Relaxed surfaces of ScHfRe3Al (P63mc)

Miller indices refer to the conventional cell with roughly a = 5.2 Å, c = 8.5 Å. A slab's termination, or an adsorbate's site, needn't be the most stable one. Unless it was free, the lattice is the bulk crystal's, which may come from another functional.

A (0001) slab (8 Al, 8 Hf, 24 Re and 8 Sc atoms), relaxed in PBEsol with the first 26 atoms held:
48
Lattice="5.1973 0 0 0 9.002 0 0 0 32.0824" pbc="T T F"
Al 0 0 11.771
Al 2.599 4.501 11.771
Sc 0 3.001 12.316
Sc 2.599 7.502 12.316
Re 1.328 0.767 13.9
Re 3.869 0.767 13.9
Re 2.599 2.968 13.9
Re 1.271 5.268 13.9
Re 3.927 5.268 13.9
Re 0 7.469 13.9
Hf 0 3.001 15.458
Hf 2.599 7.502 15.458
Al 0 0 16.041
Al 2.599 4.501 16.041
Sc 2.599 1.5 16.586
Sc 0 6.001 16.586
Re 0 1.533 18.17
Re 1.271 3.734 18.17
Re 3.927 3.734 18.17
Re 2.599 6.034 18.17
Re 1.328 8.235 18.17
Re 3.869 8.235 18.17
Hf 2.599 1.5 19.728
Hf 0 6.001 19.728
Al 0 0 20.312
Al 2.599 4.501 20.312
Al 0 0.006 7.464
Sc 2.599 1.492 8.148
Sc 0 6.017 8.189
Re 0 1.541 9.613
Re 1.284 3.752 9.637
Re 3.913 3.752 9.637
Re 1.32 8.224 9.631
Re 3.877 8.224 9.631
Re 2.599 6.009 9.652
Hf 2.599 1.52 11.182
Hf 0 5.974 11.197
Sc 0 2.987 20.845
Sc 2.599 7.519 20.834
Re 1.275 5.282 22.439
Re 3.922 5.282 22.439
Re 0 7.504 22.436
Re 1.312 0.752 22.455
Re 3.886 0.752 22.455
Re 2.599 2.95 22.467
Hf 0 3.061 23.819
Hf 2.599 7.455 23.782
Al 2.599 4.504 24.624

A (0001) slab (4 Al, 4 Hf, 12 Re and 4 Sc atoms), relaxed in PBEsol with the first 12 atoms held:
24
Lattice="5.1973 0 0 -2.5987 4.501 0 0 0 31.5371" pbc="T T F"
Sc 0 3.001 11.771
Re 1.328 0.767 13.355
Re 3.869 0.767 13.355
Re 2.599 2.968 13.355
Hf 0 3.001 14.912
Al 0 0 15.496
Sc 2.599 1.5 16.041
Re 0 1.533 17.625
Re -1.271 3.734 17.625
Re 1.271 3.734 17.625
Hf 2.599 1.5 19.183
Al 0 0 19.767
Sc 2.599 1.5 7.681
Re 0 1.519 9.084
Re -1.283 3.741 9.084
Re 1.283 3.741 9.084
Hf 2.599 1.5 10.644
Al 0 0 11.218
Sc 0 3.001 20.292
Re 1.32 0.762 21.9
Re 3.877 0.762 21.9
Re 2.599 2.977 21.9
Hf 0 3.001 23.297
Al 0 0 24.083

A (10-12) slab (8 Al, 8 Hf, 24 Re and 8 Sc atoms), relaxed in PBEsol with the first 18 atoms held:
48
Lattice="5.1973 0 0 0 12.4092 0 0 0 27.1783" pbc="T T F"
Sc 0 7.028 11.417
Re 2.599 2.978 11.556
Al 2.599 5.564 12.054
Al 0 11.769 12.054
Re 2.599 8.142 12.543
Hf 0 4.074 12.663
Re 1.328 1.382 13.071
Re 3.869 1.382 13.071
Sc 2.599 11.056 13.482
Hf 0 9.191 13.696
Re 1.271 6.474 14.126
Re 3.927 6.474 14.126
Sc 2.599 3.763 14.515
Re 0 12.122 14.654
Al 0 2.299 15.152
Al 2.599 8.504 15.152
Re 0 4.877 15.641
Hf 2.599 0.809 15.761
Hf 0 3.223 7.797
Re 1.286 0.656 8.025
Re 3.912 0.656 8.025
Sc 2.599 10.438 8.341
Re 0 6.21 8.626
Al 0 8.783 8.895
Al 2.599 2.613 8.966
Re 0 11.413 9.43
Hf 2.599 7.332 9.627
Re 1.296 4.645 9.961
Re 3.901 4.645 9.961
Sc 0 1.909 10.437
Hf 2.599 0.086 10.592
Re 1.334 9.736 11.006
Re 3.863 9.736 11.006
Re 1.268 10.531 16.173
Re 3.93 10.531 16.173
Sc 0 7.743 16.551
Hf 2.599 5.902 16.786
Re 1.296 3.223 17.238
Re 3.901 3.223 17.238
Sc 0 0.522 17.638
Re 2.599 8.858 17.764
Al 0 5.294 18.225
Al 2.599 11.467 18.317
Re 2.599 1.648 18.543
Hf 0 9.787 18.716
Re 1.304 7.257 19.193
Re 3.894 7.257 19.193
Sc 2.599 4.645 19.505

A (10-13) slab (10 Al, 10 Hf, 30 Re and 10 Sc atoms), relaxed in PBEsol with the first 18 atoms held:
60
Lattice="5.1973 0 0 2.5987 15.9776 0 0 0 26.8072" pbc="T T F"
Re 3.869 13.969 11.296
Re 6.525 13.969 11.296
Hf 2.599 0.712 11.418
Re 5.197 4.726 12.089
Al 2.599 8.379 12.312
Re 5.197 12.025 12.525
Sc 5.197 0.047 13.174
Re 1.328 2.782 13.319
Re 3.869 2.782 13.319
Hf 2.599 5.531 13.423
Al 5.197 14.465 13.515
Sc 5.197 7.402 13.575
Re 3.927 10.165 13.702
Re 6.468 10.165 13.702
Hf 2.599 12.886 13.824
Re 2.599 0.922 14.495
Al 5.197 4.575 14.718
Re 2.599 8.221 14.931
Al 2.599 15.823 7.543
Re 2.599 3.597 7.934
Sc 5.197 7.758 8.418
Al 2.599 6.053 8.649
Re 3.899 10.395 8.618
Re 6.496 10.395 8.618
Hf 2.599 13.032 8.795
Sc 5.197 15.087 8.796
Re 1.296 1.758 8.909
Re 3.901 1.758 8.909
Hf 5.197 4.442 9.091
Re 2.599 8.536 9.678
Al 5.197 12.197 9.88
Re 2.599 15.824 10.151
Sc 2.599 3.856 10.758
Re 1.264 6.585 10.9
Re 3.933 6.585 10.9
Hf 5.197 9.377 11.018
Al 5.197 2.276 11.133
Sc 2.599 11.198 11.191
Sc 5.197 12.19 15.562
Re 3.864 14.967 15.744
Re 6.531 14.967 15.744
Hf 5.197 1.724 15.824
Sc 2.599 3.549 15.942
Al 2.599 10.69 15.898
Re 1.331 6.372 16.119
Re 3.866 6.372 16.119
Hf 5.197 9.074 16.233
Re 2.599 13.127 16.982
Al 2.599 0.777 17.161
Re 5.197 4.426 17.346
Sc 2.599 8.517 17.992
Re 3.899 11.188 18.057
Re 6.496 11.188 18.057
Hf 5.197 13.8 18.079
Sc 2.599 15.936 18.319
Re 1.31 2.606 18.424
Re 3.888 2.606 18.424
Al 5.197 6.917 18.397
Hf 2.599 5.175 18.47
Re 5.197 9.417 19.092

A (10-11) slab (6 Al, 6 Hf, 18 Re and 6 Sc atoms), relaxed in PBEsol with the first 12 atoms held:
36
Lattice="5.1973 0 0 2.5987 9.6546 0 0 0 26.2822" pbc="T T F"
Re 2.599 4.293 11.527
Sc 2.599 7.354 11.482
Al 2.599 1.694 11.891
Re 5.197 8.739 12.25
Hf 5.197 5.656 12.283
Hf 5.197 0.479 12.947
Re 1.271 3.22 13.562
Re 3.927 3.22 13.562
Al 2.599 5.472 13.882
Re 3.927 7.713 14.197
Re 6.468 7.713 14.197
Sc 2.599 0.778 14.8
Sc 5.197 9.395 7.579
Re 5.197 6.4 7.748
Al 5.197 3.661 7.858
Re 5.197 1.113 8.317
Hf 2.599 7.73 8.385
Hf 2.599 2.613 9.013
Re 3.857 5.291 9.548
Re 6.538 5.291 9.548
Al 5.197 7.553 9.96
Re 1.291 0.157 10.192
Re 3.907 0.157 10.192
Sc 5.197 2.885 10.806
Re 5.197 2.207 15.537
Sc 5.197 5.223 15.48
Al 2.599 9.266 15.855
Re 2.599 6.662 16.226
Hf 2.599 3.527 16.409
Hf 5.197 8.074 16.853
Re 1.368 1.118 17.49
Re 3.829 1.118 17.49
Al 5.197 3.411 17.989
Re 3.939 5.752 18.078
Re 6.455 5.752 18.078
Sc 2.599 8.446 18.624
